Relaxed surfaces of AuTi2Cu (P4/nmm)

Miller indices refer to the conventional cell with roughly a = 3.2 Å, c = 12.3 Å. A slab's termination, or an adsorbate's site, needn't be the most stable one. Unless it was free, the lattice is the bulk crystal's, which may come from another functional.

A (001) slab (2 Au, 2 Cu and 4 Ti atoms), relaxed in r2SCAN:
8
Lattice="3.2048 0 0 0 3.2048 0 0 0 24.9775" pbc="T T F"
Au 2.404 2.404 7.258
Ti 0.801 0.801 8.787
Ti 2.404 2.404 10.485
Cu 0.801 0.801 11.856
Cu 2.404 2.404 13.121
Ti 0.801 0.801 14.493
Ti 2.404 2.404 16.19
Au 0.801 0.801 17.719

A (001) slab with F added as an adsorbate (8 Au, 8 Cu, 1 F and 16 Ti atoms), relaxed in r2SCAN with the first 16 atoms held:
33
Lattice="6.4097 0 0 0 6.4097 0 0 0 24.9775" pbc="T T F"
Au 2.404 2.404 6.008
Au 5.608 2.404 6.008
Au 2.404 5.608 6.008
Au 5.608 5.608 6.008
Ti 0.801 0.801 7.537
Ti 4.006 0.801 7.537
Ti 0.801 4.006 7.537
Ti 4.006 4.006 7.537
Ti 2.404 2.404 9.235
Ti 5.608 2.404 9.235
Ti 2.404 5.608 9.235
Ti 5.608 5.608 9.235
Cu 0.801 0.801 10.606
Cu 4.006 0.801 10.606
Cu 0.801 4.006 10.606
Cu 4.006 4.006 10.606
Cu 2.404 2.404 11.845
Cu 5.608 2.404 11.869
Cu 2.404 5.608 11.869
Cu 5.608 5.608 11.894
Ti 0.841 0.841 13.244
Ti 3.967 0.841 13.244
Ti 0.841 3.967 13.244
Ti 3.967 3.967 13.244
Ti 5.608 5.608 14.82
Ti 5.608 2.404 14.889
Ti 2.404 5.608 14.889
Ti 2.404 2.404 15.158
Au 0.66 0.66 16.421
Au 4.147 0.66 16.421
Au 0.66 4.147 16.421
Au 4.147 4.147 16.421
F 2.404 2.404 17.169
